Relaxed structures from a DFT study of S substituting for Si at the coincidence interface of Si-terminated CoSi2(111) with Ru(0001)

They can include metastable forms and reference structures, such as a clean host or a free molecule. Learned potentials proposed many of the starting structures, and made any amorphous part.

A periodic cell (Co35Ru52SSi69), relaxed in r2SCAN with the first 34 atoms held:
157
Lattice="9.3964 3.255 0 -7.5171 6.51 0 5.6379 -1.085 23.7908" pbc="T T T"
Ru 3.912 2.855 18.976
Ru 2.38 4.944 18.976
Ru 4.955 5.226 18.976
Ru 8.289 0.727 19.127
Ru 1.214 2.445 19.085
Ru 6.659 3.095 19.085
Ru 12.126 3.571 19.127
Ru 7.745 5.472 19.127
Ru 3.374 7.486 19.085
Ru 5.478 0.576 19.239
Ru -0.377 4.727 19.239
Ru 6.146 7.722 19.239
Ru 9.387 3.257 19.702
Si 7.393 1.989 21.032
Si 11.482 2.164 21.032
Si -1.889 5.427 21.043
Si 9.285 5.617 21.032
Si 3.792 1.95 21.06
Si 1.656 5.5 21.06
Si 5.798 5.575 21.06
Co 3.749 4.342 21.362
Co 9.461 1.158 21.522
Co 7.531 4.242 21.522
Co 11.167 4.371 21.522
Co 5.596 1.034 21.928
Co -0.04 4.396 21.928
Co 5.69 7.596 21.928
Si 1.897 3.27 22.482
Si 5.603 3.274 22.482
Si 9.387 3.257 22.494
Si 3.747 6.482 22.482
Si 7.528 0.05 22.628
Si 13.093 3.25 22.628
Si 7.539 6.47 22.628
Si -1.89 5.428 0.125
Si 3.77 2.186 0.172
Si 1.87 5.404 0.173
Si 5.607 5.44 0.173
Si -0.013 2.174 0.364
Si -5.646 5.432 0.365
Si -0.009 8.681 0.365
Co -3.724 4.331 0.974
Co 3.748 4.342 0.964
Co -0.025 4.388 0.975
Co -1.921 7.564 0.975
Co 1.91 1.116 1.078
Co 7.463 4.364 1.078
Co 1.872 7.549 1.077
Si 5.594 3.232 1.788
Si -1.877 3.28 1.815
Si 1.863 3.297 1.788
Si 9.386 3.257 1.814
Si -3.755 6.486 1.815
Si -0.038 6.511 1.816
Si 3.785 6.494 1.787
Si -3.764 4.344 3.307
Si -0.012 4.348 3.307
Si 3.749 4.343 3.292
Si -1.891 7.595 3.308
Si 1.878 1.093 3.362
Si 7.5 4.351 3.362
Si 1.868 7.589 3.361
Co -1.895 3.271 4.111
Co 1.876 3.273 4.081
Co 5.612 3.257 4.082
Co 9.386 3.258 4.093
Co -3.756 6.512 4.11
Co -0.017 6.502 4.111
Co 3.758 6.498 4.08
Si -0.006 2.18 4.824
Si 7.497 2.171 4.824
Si 3.752 8.673 4.823
Si 3.744 2.177 4.888
Si -1.891 5.428 4.896
Si 1.875 5.428 4.888
Si 5.625 5.421 4.888
Si -1.921 3.273 6.395
Si 1.894 3.279 6.38
Si 5.599 3.271 6.38
Si 9.387 3.259 6.369
Si -3.74 6.536 6.394
Si -0.004 6.478 6.395
Si 3.754 6.483 6.379
Co 7.459 2.138 7.105
Co -0.015 2.232 7.106
Co 3.803 8.658 7.105
Co 3.753 2.202 7.229
Co -1.889 5.429 7.23
Co 1.893 5.41 7.229
Co 5.601 5.418 7.229
Si 1.854 1.087 7.826
Si 7.514 4.329 7.826
Si 1.877 7.611 7.827
Si 5.568 1.066 7.997
Si 0.001 4.404 7.996
Si 5.676 7.557 7.997
Si 3.749 4.343 8.077
Si 7.375 2.062 9.323
Si -0.041 2.343 9.323
Si 3.91 8.626 9.322
Si 3.682 2.172 9.513
Si -1.889 5.428 9.503
Si 5.663 5.371 9.512
Si 1.902 5.487 9.512
Co 1.649 0.995 10.061
Co 7.697 4.2 10.061
Co 1.898 7.836 10.062
Co 5.507 1.023 10.459
Co -0.005 4.479 10.459
Co 5.743 7.525 10.459
Co 3.749 4.344 10.594
Si 1.695 3.07 10.939
Si 5.875 3.201 10.938
Si 3.672 6.757 10.938
Si 3.491 0.01 10.973
Si 7.628 6.286 10.974
Si 0.126 6.73 10.973
S 9.385 3.257 11.226
Ru -1.89 5.43 12.26
Ru 1.388 0.993 12.755
Ru 7.825 3.975 12.752
Ru 2.028 8.058 12.754
Ru 4.124 1.194 12.914
Ru 6.711 1.436 12.871
Ru -0.251 3.231 12.872
Ru 0.833 5.587 12.914
Ru 6.285 6.244 12.915
Ru 4.782 8.36 12.871
Ru 2.542 3.458 13.015
Ru 5.116 3.741 13.015
Ru 3.584 5.828 13.015
Ru 2.738 0.245 14.917
Ru 1.122 2.444 14.939
Ru 6.706 3.014 14.938
Ru 9.385 3.256 14.914
Ru 7.801 5.513 14.917
Ru 0.707 7.264 14.917
Ru 3.42 7.566 14.938
Ru 5.506 0.448 14.961
Ru 3.92 2.703 15.026
Ru -0.501 4.767 14.964
Ru 2.245 5.011 15.027
Ru 5.08 5.308 15.027
Ru 6.242 7.812 14.961
Ru 9.507 1.718 17.05
Ru 2.412 3.375 16.966
Ru 5.254 3.67 16.966
Ru 7.99 3.922 17.048
Ru 3.577 5.985 16.967
Ru 4.07 1.117 17.055
Ru 6.79 1.421 17.085
Ru -0.304 3.168 17.085
Ru 10.658 4.132 17.05
Ru -1.889 5.428 17.129
Ru 0.794 5.676 17.054
Ru 6.378 6.234 17.053
Ru 4.756 8.439 17.085

A periodic cell (Co35Ru52SSi69), relaxed in r2SCAN with the first 34 atoms held:
157
Lattice="9.3964 3.255 0 -7.5171 6.51 0 5.6379 -1.085 23.7908" pbc="T T T"
Ru 3.912 2.855 18.976
Ru 2.38 4.944 18.976
Ru 4.955 5.226 18.976
Ru 8.289 0.727 19.127
Ru 1.214 2.445 19.085
Ru 6.659 3.095 19.085
Ru 12.126 3.571 19.127
Ru 7.745 5.472 19.127
Ru 3.374 7.486 19.085
Ru 5.478 0.576 19.239
Ru -0.377 4.727 19.239
Ru 6.146 7.722 19.239
Ru 9.387 3.257 19.702
Si 7.393 1.989 21.032
Si 11.482 2.164 21.032
Si -1.889 5.427 21.043
Si 9.285 5.617 21.032
Si 3.792 1.95 21.06
Si 1.656 5.5 21.06
Si 5.798 5.575 21.06
Co 3.749 4.342 21.362
Co 9.461 1.158 21.522
Co 7.531 4.242 21.522
Co 11.167 4.371 21.522
Co 5.596 1.034 21.928
Co -0.04 4.396 21.928
Co 5.69 7.596 21.928
Si 1.897 3.27 22.482
Si 5.603 3.274 22.482
Si 9.387 3.257 22.494
Si 3.747 6.482 22.482
Si 7.528 0.05 22.628
Si 13.093 3.25 22.628
Si 7.539 6.47 22.628
Si -1.869 5.437 0.126
Si 3.789 2.195 0.172
Si 1.892 5.414 0.174
Si 5.628 5.45 0.175
Si 0.015 2.185 0.366
Si -5.618 5.441 0.366
Si 0.02 8.693 0.367
Co -3.696 4.341 0.977
Co 0.003 4.399 0.974
Co 3.773 4.355 0.963
Co -1.897 7.576 0.973
Co 1.938 1.123 1.081
Co 7.493 4.376 1.079
Co 1.901 7.562 1.079
Si 5.625 3.246 1.779
Si -1.841 3.294 1.819
Si 1.895 3.308 1.786
Si 9.419 3.271 1.821
Si -3.723 6.499 1.82
Si -0.008 6.526 1.811
Si 3.815 6.512 1.791
Si -3.702 4.365 3.314
Si 0.05 4.373 3.309
Si 3.807 4.373 3.292
Si -1.837 7.622 3.308
Si 1.944 1.111 3.368
Si 7.571 4.38 3.366
Si 1.928 7.622 3.365
Co -1.821 3.297 4.114
Co 1.94 3.292 4.076
Co 5.68 3.292 4.069
Co 9.454 3.286 4.107
Co -3.688 6.528 4.119
Co 0.04 6.535 4.102
Co 3.816 6.535 4.085
Si 7.561 2.2 4.83
Si 0.064 2.21 4.851
Si 3.82 2.201 4.869
Si -1.816 5.451 4.909
Si 1.935 5.454 4.862
Si 5.693 5.46 4.868
Si 3.822 8.706 4.861
Si -1.812 3.304 6.407
Si 1.992 3.296 6.375
Si 5.706 3.324 6.365
Si 9.481 3.306 6.39
Si 0.076 6.523 6.392
Si -3.637 6.559 6.413
Si 3.833 6.56 6.385
Co 0.103 2.248 7.146
Co 7.56 2.195 7.116
Co 3.879 2.228 7.191
Co -1.78 5.448 7.245
Co 1.968 5.443 7.176
Co 5.692 5.486 7.187
Co 3.883 8.743 7.164
Si 7.596 4.382 7.84
Si 1.964 7.655 7.827
Si 1.981 1.159 7.912
Si 5.729 1.095 7.994
Si 0.107 4.391 8.018
Si 3.848 4.392 8.004
Si 5.734 7.632 8.021
Si 0.036 2.213 9.368
Si 3.955 2.217 9.432
Si 7.583 2.181 9.362
Si 1.996 5.564 9.413
Si 3.886 8.804 9.413
Si -1.746 5.437 9.516
Si 5.712 5.467 9.472
Co 7.631 4.341 10.079
Co 2.003 7.737 10.063
Co 1.988 1.282 10.222
Co 5.698 1.046 10.441
Co 3.849 4.402 10.407
Co 5.799 7.612 10.434
Co 0.151 4.43 10.47
S 1.986 3.338 10.841
Si 3.711 0.005 10.923
Si 5.917 3.246 10.929
Si 3.801 6.741 10.909
Si 9.478 3.326 10.955
Si 7.681 6.402 10.955
Si 0.244 6.736 10.995
Ru -1.895 5.447 12.306
Ru 1.986 8.103 12.742
Ru 7.849 3.942 12.756
Ru 4.055 1.185 12.897
Ru 6.709 1.453 12.861
Ru -0.291 3.2 12.92
Ru 10.678 4.183 12.866
Ru 0.818 5.568 12.945
Ru 6.263 6.226 12.881
Ru 4.754 8.374 12.85
Ru 2.404 3.388 13.014
Ru 5.084 3.732 12.994
Ru 3.561 5.823 12.992
Ru 2.725 0.226 14.93
Ru 5.49 0.446 14.937
Ru 6.667 3 14.928
Ru 9.35 3.232 14.889
Ru 7.771 5.508 14.914
Ru 0.683 7.255 14.918
Ru 3.409 7.551 14.919
Ru 6.223 7.8 14.931
Ru 1.095 2.441 14.982
Ru 3.891 2.706 15.018
Ru -0.517 4.752 14.992
Ru 2.243 4.989 15.028
Ru 5.059 5.3 15.007
Ru 9.497 1.702 17.037
Ru 2.408 3.37 16.976
Ru 5.237 3.669 16.96
Ru 7.968 3.912 17.037
Ru 3.57 5.979 16.962
Ru 6.363 6.229 17.046
Ru 4.067 1.118 17.05
Ru 6.78 1.42 17.075
Ru -0.321 3.158 17.087
Ru 10.637 4.112 17.06
Ru -1.906 5.426 17.125
Ru 0.789 5.672 17.052
Ru 4.747 8.429 17.076

A periodic cell (Co35Ru52SSi69), relaxed in r2SCAN with the first 34 atoms held:
157
Lattice="9.3964 3.255 0 -7.5171 6.51 0 5.6379 -1.085 23.7908" pbc="T T T"
Ru 3.912 2.855 18.976
Ru 2.38 4.944 18.976
Ru 4.955 5.226 18.976
Ru 8.289 0.727 19.127
Ru 1.214 2.445 19.085
Ru 6.659 3.095 19.085
Ru 12.126 3.571 19.127
Ru 7.745 5.472 19.127
Ru 3.374 7.486 19.085
Ru 5.478 0.576 19.239
Ru -0.377 4.727 19.239
Ru 6.146 7.722 19.239
Ru 9.387 3.257 19.702
Si 7.393 1.989 21.032
Si 11.482 2.164 21.032
Si -1.889 5.427 21.043
Si 9.285 5.617 21.032
Si 3.792 1.95 21.06
Si 1.656 5.5 21.06
Si 5.798 5.575 21.06
Co 3.749 4.342 21.362
Co 9.461 1.158 21.522
Co 7.531 4.242 21.522
Co 11.167 4.371 21.522
Co 5.596 1.034 21.928
Co -0.04 4.396 21.928
Co 5.69 7.596 21.928
Si 1.897 3.27 22.482
Si 5.603 3.274 22.482
Si 9.387 3.257 22.494
Si 3.747 6.482 22.482
Si 7.528 0.05 22.628
Si 13.093 3.25 22.628
Si 7.539 6.47 22.628
Si -1.89 5.426 0.127
Si 3.77 2.183 0.173
Si 1.871 5.402 0.174
Si 5.606 5.437 0.173
Si -0.013 2.171 0.365
Si -5.647 5.429 0.366
Si -0.007 8.677 0.365
Co -3.726 4.327 0.975
Co 3.749 4.338 0.964
Co -0.024 4.386 0.974
Co -1.922 7.561 0.975
Co 1.909 1.111 1.078
Co 7.465 4.36 1.078
Co 1.872 7.547 1.079
Si 5.597 3.228 1.787
Si -1.875 3.277 1.81
Si 1.863 3.293 1.786
Si 9.385 3.252 1.82
Si -3.756 6.481 1.811
Si -0.039 6.51 1.816
Si 3.782 6.49 1.791
Si -3.771 4.335 3.311
Si -0.01 4.343 3.309
Si 3.75 4.337 3.292
Si -1.892 7.59 3.311
Si 1.876 1.085 3.363
Si 7.506 4.34 3.364
Si 1.867 7.585 3.364
Co 9.39 3.247 4.104
Co -1.895 3.262 4.101
Co 1.878 3.263 4.079
Co 5.617 3.253 4.08
Co -3.763 6.504 4.104
Co -0.017 6.5 4.11
Co 3.747 6.489 4.088
Si -0.009 2.172 4.824
Si 7.498 2.164 4.846
Si 3.755 8.662 4.847
Si 3.75 2.167 4.88
Si -1.892 5.42 4.881
Si 1.863 5.415 4.893
Si 5.624 5.418 4.88
Si 1.893 3.247 6.371
Si 9.401 3.238 6.387
Si -1.924 3.263 6.392
Si 5.621 3.264 6.375
Si -3.742 6.53 6.392
Si -0.005 6.48 6.402
Si 3.723 6.47 6.382
Co 7.483 2.147 7.138
Co -0.013 2.201 7.102
Co 3.807 8.637 7.142
Co 3.775 2.193 7.216
Co -1.894 5.431 7.193
Co 1.858 5.37 7.238
Co 5.584 5.419 7.212
Si 1.875 1.072 7.84
Si 7.509 4.331 7.853
Si 1.876 7.585 7.856
Si 5.62 1.089 8.002
Si -0.039 4.338 8.015
Si 3.725 4.324 8.045
Si 5.671 7.564 8.024
Si 0.019 2.128 9.305
Si 7.531 2.141 9.385
Si -1.89 5.489 9.42
Si 3.8 8.676 9.376
Si 3.758 2.192 9.506
Si 1.853 5.37 9.529
Si 5.548 5.357 9.462
Co 1.839 1.068 10.091
Co 7.539 4.328 10.112
Co 1.926 7.597 10.098
Co 5.578 1.015 10.457
Co -0.159 4.366 10.462
Co 5.873 7.504 10.5
Co 3.728 4.331 10.625
Si 1.675 3.11 10.94
Si 5.83 3.175 10.94
Si 9.396 3.224 10.943
Si 3.785 6.716 10.923
Si 3.581 -0.034 10.962
S 7.611 6.221 11.047
Si 0.09 6.654 10.953
Ru -1.891 5.515 12.473
Ru 1.355 0.949 12.763
Ru -0.257 3.215 12.847
Ru 7.892 3.934 12.782
Ru 2.026 8.12 12.784
Ru 4.114 1.22 12.902
Ru 6.737 1.459 12.869
Ru 0.849 5.605 12.914
Ru 6.306 6.252 12.914
Ru 4.769 8.372 12.875
Ru 2.538 3.475 13.015
Ru 5.112 3.743 13.021
Ru 3.595 5.841 13.016
Ru 2.744 0.248 14.915
Ru 5.508 0.463 14.935
Ru 1.114 2.455 14.93
Ru 6.701 3.011 14.945
Ru 9.391 3.26 14.88
Ru -0.492 4.764 14.949
Ru 7.803 5.519 14.938
Ru 0.707 7.264 14.921
Ru 3.429 7.569 14.948
Ru 3.916 2.704 15.028
Ru 2.246 5.018 15.031
Ru 5.085 5.317 15.024
Ru 6.237 7.815 14.963
Ru 9.508 1.722 17.045
Ru 2.412 3.375 16.965
Ru 5.252 3.673 16.969
Ru 7.994 3.921 17.046
Ru 10.66 4.134 17.045
Ru 3.579 5.984 16.968
Ru 4.075 1.121 17.055
Ru 6.79 1.425 17.078
Ru -0.301 3.169 17.079
Ru -1.887 5.434 17.13
Ru 0.793 5.673 17.055
Ru 6.376 6.239 17.056
Ru 4.755 8.443 17.08

A periodic cell (Co35Ru52SSi69), relaxed in r2SCAN with the first 34 atoms held:
157
Lattice="9.3964 3.255 0 -7.5171 6.51 0 5.6379 -1.085 23.7908" pbc="T T T"
Ru 3.912 2.855 18.976
Ru 2.38 4.944 18.976
Ru 4.955 5.226 18.976
Ru 8.289 0.727 19.127
Ru 1.214 2.445 19.085
Ru 6.659 3.095 19.085
Ru 12.126 3.571 19.127
Ru 7.745 5.472 19.127
Ru 3.374 7.486 19.085
Ru 5.478 0.576 19.239
Ru -0.377 4.727 19.239
Ru 6.146 7.722 19.239
Ru 9.387 3.257 19.702
Si 7.393 1.989 21.032
Si 11.482 2.164 21.032
Si -1.889 5.427 21.043
Si 9.285 5.617 21.032
Si 3.792 1.95 21.06
Si 1.656 5.5 21.06
Si 5.798 5.575 21.06
Co 3.749 4.342 21.362
Co 9.461 1.158 21.522
Co 7.531 4.242 21.522
Co 11.167 4.371 21.522
Co 5.596 1.034 21.928
Co -0.04 4.396 21.928
Co 5.69 7.596 21.928
Si 1.897 3.27 22.482
Si 5.603 3.274 22.482
Si 9.387 3.257 22.494
Si 3.747 6.482 22.482
Si 7.528 0.05 22.628
Si 13.093 3.25 22.628
Si 7.539 6.47 22.628
Si -1.888 5.426 0.129
Si 3.771 2.183 0.173
Si 1.871 5.4 0.173
Si 5.607 5.439 0.174
Si -0.011 2.168 0.366
Si -5.645 5.429 0.366
Si -0.01 8.678 0.365
Co -3.723 4.331 0.979
Co 3.749 4.339 0.965
Co -0.021 4.381 0.977
Co -1.923 7.56 0.979
Co 1.912 1.11 1.08
Co 7.461 4.361 1.078
Co 1.871 7.546 1.074
Si 5.595 3.229 1.796
Si -1.875 3.277 1.815
Si 1.866 3.29 1.796
Si 9.386 3.253 1.811
Si -3.755 6.484 1.831
Si -0.039 6.507 1.814
Si 3.784 6.492 1.787
Si -3.764 4.343 3.315
Si -0.002 4.334 3.311
Si 3.751 4.335 3.292
Si -1.894 7.587 3.313
Si 1.883 1.083 3.364
Si 7.496 4.339 3.362
Si 1.868 7.58 3.357
Co 5.607 3.247 4.096
Co 9.389 3.249 4.089
Co -1.893 3.262 4.108
Co 1.891 3.254 4.099
Co -3.757 6.511 4.139
Co -0.018 6.49 4.107
Co 3.754 6.491 4.079
Si -0.008 2.171 4.822
Si 7.499 2.158 4.816
Si 3.75 8.662 4.832
Si 3.755 2.167 4.934
Si -1.888 5.415 4.896
Si 1.872 5.416 4.88
Si 5.626 5.42 4.879
Si 9.391 3.246 6.364
Si -1.919 3.264 6.4
Si 1.908 3.253 6.389
Si 5.617 3.265 6.386
Si -3.737 6.532 6.426
Si -0.005 6.461 6.397
Si 3.741 6.484 6.374
Co 7.484 2.137 7.095
Co -0.004 2.217 7.103
Co 3.792 8.645 7.123
Co -1.895 5.407 7.222
Co 1.873 5.382 7.217
Co 5.597 5.421 7.213
Co 3.787 2.205 7.325
Si 1.823 1.05 7.796
Si 7.522 4.328 7.809
Si 1.878 7.587 7.836
Si 5.674 1.037 7.959
Si -0.018 4.363 8.021
Si 3.746 4.406 8.012
Si 5.65 7.562 8.027
Si 7.517 2.128 9.334
Si 0.01 2.212 9.345
Si 3.818 8.708 9.373
S 3.814 2.26 9.523
Si -1.911 5.447 9.491
Si 1.895 5.396 9.518
Si 5.628 5.377 9.512
Co 1.93 1.153 10.049
Co 7.611 4.289 10.024
Co 1.919 7.645 10.067
Co 5.542 1.068 10.429
Co -0.073 4.468 10.457
Co 5.734 7.53 10.467
Co 3.756 4.32 10.628
Si 9.469 3.28 10.903
Si 0.086 6.713 10.944
Si 3.717 6.693 10.906
Si 3.558 -0.057 11.008
Si 1.592 3.132 11.02
Si 7.617 6.291 10.964
Si 6.058 3.197 11.067
Ru -1.899 5.431 12.301
Ru 7.907 3.965 12.731
Ru 1.356 0.97 12.761
Ru 2.021 8.126 12.754
Ru 4.109 1.201 12.912
Ru 6.731 1.44 12.865
Ru -0.262 3.223 12.868
Ru 0.831 5.607 12.901
Ru 6.281 6.245 12.916
Ru 4.761 8.349 12.883
Ru 2.554 3.457 13.032
Ru 5.098 3.745 13.029
Ru 3.581 5.831 13.009
Ru 2.742 0.245 14.92
Ru 1.116 2.452 14.948
Ru 6.708 3.016 14.937
Ru 9.389 3.259 14.871
Ru 7.799 5.518 14.917
Ru 0.706 7.267 14.916
Ru 3.414 7.565 14.944
Ru 5.502 0.455 14.956
Ru 3.922 2.692 15.04
Ru -0.495 4.773 14.958
Ru 2.241 5.02 15.026
Ru 5.079 5.318 15.03
Ru 6.241 7.812 14.961
Ru 9.504 1.724 17.047
Ru 2.413 3.378 16.967
Ru 5.256 3.674 16.967
Ru 7.993 3.922 17.038
Ru 10.656 4.129 17.043
Ru 3.573 5.984 16.969
Ru 4.073 1.116 17.061
Ru 6.792 1.425 17.077
Ru -0.306 3.168 17.078
Ru -1.889 5.43 17.128
Ru 0.792 5.677 17.055
Ru 6.377 6.237 17.057
Ru 4.753 8.44 17.078

A periodic cell (Co35Ru52SSi69), relaxed in r2SCAN with the first 34 atoms held:
157
Lattice="9.3964 3.255 0 -7.5171 6.51 0 5.6379 -1.085 23.7908" pbc="T T T"
Ru 3.912 2.855 18.976
Ru 2.38 4.944 18.976
Ru 4.955 5.226 18.976
Ru 8.289 0.727 19.127
Ru 1.214 2.445 19.085
Ru 6.659 3.095 19.085
Ru 12.126 3.571 19.127
Ru 7.745 5.472 19.127
Ru 3.374 7.486 19.085
Ru 5.478 0.576 19.239
Ru -0.377 4.727 19.239
Ru 6.146 7.722 19.239
Ru 9.387 3.257 19.702
Si 7.393 1.989 21.032
Si 11.482 2.164 21.032
Si -1.889 5.427 21.043
Si 9.285 5.617 21.032
Si 3.792 1.95 21.06
Si 1.656 5.5 21.06
Si 5.798 5.575 21.06
Co 3.749 4.342 21.362
Co 9.461 1.158 21.522
Co 7.531 4.242 21.522
Co 11.167 4.371 21.522
Co 5.596 1.034 21.928
Co -0.04 4.396 21.928
Co 5.69 7.596 21.928
Si 1.897 3.27 22.482
Si 5.603 3.274 22.482
Si 9.387 3.257 22.494
Si 3.747 6.482 22.482
Si 7.528 0.05 22.628
Si 13.093 3.25 22.628
Si 7.539 6.47 22.628
Si -1.891 5.424 0.125
Si 3.767 2.181 0.172
Si 1.867 5.4 0.173
Si 5.605 5.435 0.172
Si -0.015 2.167 0.368
Si -5.649 5.426 0.366
Si -0.011 8.677 0.365
Co -3.725 4.324 0.975
Co 3.744 4.336 0.962
Co -0.027 4.382 0.976
Co -1.925 7.559 0.974
Co 1.907 1.107 1.08
Co 7.462 4.359 1.079
Co 1.868 7.546 1.078
Si 5.592 3.227 1.784
Si -1.878 3.275 1.822
Si 1.859 3.289 1.788
Si 9.382 3.252 1.824
Si -3.758 6.478 1.814
Si -0.043 6.506 1.814
Si 3.781 6.488 1.782
Si -3.769 4.329 3.309
Si -0.015 4.334 3.311
Si 3.739 4.329 3.289
Si -1.897 7.587 3.306
Si 1.872 1.077 3.365
Si 7.498 4.345 3.365
Si 1.86 7.587 3.362
Co -1.896 3.26 4.122
Co 1.867 3.251 4.085
Co 5.608 3.252 4.076
Co 9.379 3.254 4.112
Co -3.761 6.496 4.109
Co -0.023 6.492 4.107
Co 3.744 6.485 4.072
Si 7.487 2.159 4.823
Si 3.748 8.657 4.824
Si -0.015 2.173 4.868
Si 3.744 2.16 4.874
Si -1.894 5.416 4.899
Si 1.863 5.409 4.877
Si 5.617 5.418 4.878
Si 1.882 3.242 6.373
Si 9.375 3.233 6.386
Si -1.929 3.268 6.408
Si 5.593 3.266 6.367
Si -3.741 6.513 6.395
Si -0.006 6.464 6.393
Si 3.732 6.468 6.366
Co 7.448 2.115 7.107
Co 3.781 8.627 7.107
Co -0.025 2.212 7.172
Co 3.767 2.19 7.212
Co -1.901 5.422 7.236
Co 1.89 5.364 7.215
Co 5.58 5.43 7.219
Si 1.897 1.033 7.774
Si 7.455 4.281 7.777
Si 1.86 7.572 7.836
Si 5.586 1.069 8.027
Si -0.016 4.425 7.966
Si 5.635 7.58 8.022
Si 3.757 4.327 8.068
S -0.072 2.247 9.323
Si 7.486 2.112 9.352
Si 3.753 8.679 9.351
Si 3.712 2.204 9.504
Si -1.912 5.441 9.504
Si 1.898 5.369 9.508
Si 5.617 5.427 9.509
Co 1.69 1.115 9.995
Co 7.613 4.314 10.006
Co 1.87 7.596 10.074
Co -0.048 4.386 10.419
Co 5.516 1.049 10.463
Co 5.696 7.604 10.462
Co 3.782 4.336 10.626
Si 5.91 3.223 10.94
Si 0.042 6.646 10.932
Si 3.699 6.724 10.934
Si 3.437 0.072 10.968
Si 1.727 3.112 10.981
Si 9.378 3.167 11.012
Si 7.553 6.317 11.036
Ru -1.892 5.433 12.269
Ru 1.368 0.981 12.724
Ru 7.865 3.981 12.734
Ru 2.032 8.084 12.784
Ru 4.133 1.207 12.916
Ru 6.731 1.443 12.858
Ru -0.237 3.215 12.854
Ru 0.842 5.602 12.898
Ru 6.255 6.259 12.946
Ru 4.765 8.383 12.87
Ru 2.563 3.466 13.042
Ru 5.129 3.745 13.019
Ru 3.591 5.836 13.025
Ru 2.745 0.251 14.915
Ru 1.12 2.449 14.939
Ru 6.713 3.014 14.934
Ru 9.391 3.265 14.866
Ru -0.495 4.766 14.946
Ru 7.805 5.525 14.919
Ru 0.702 7.261 14.916
Ru 5.517 0.455 14.959
Ru 3.932 2.699 15.036
Ru 2.239 5.026 15.033
Ru 5.078 5.301 15.041
Ru 3.435 7.571 14.95
Ru 6.235 7.825 14.972
Ru 9.507 1.724 17.042
Ru 2.415 3.378 16.965
Ru 5.261 3.668 16.971
Ru 7.994 3.925 17.038
Ru 10.659 4.133 17.039
Ru 3.574 5.986 16.972
Ru 4.074 1.117 17.059
Ru 6.795 1.426 17.079
Ru -0.302 3.168 17.079
Ru -1.885 5.43 17.129
Ru 0.79 5.675 17.057
Ru 6.377 6.239 17.055
Ru 4.753 8.446 17.083
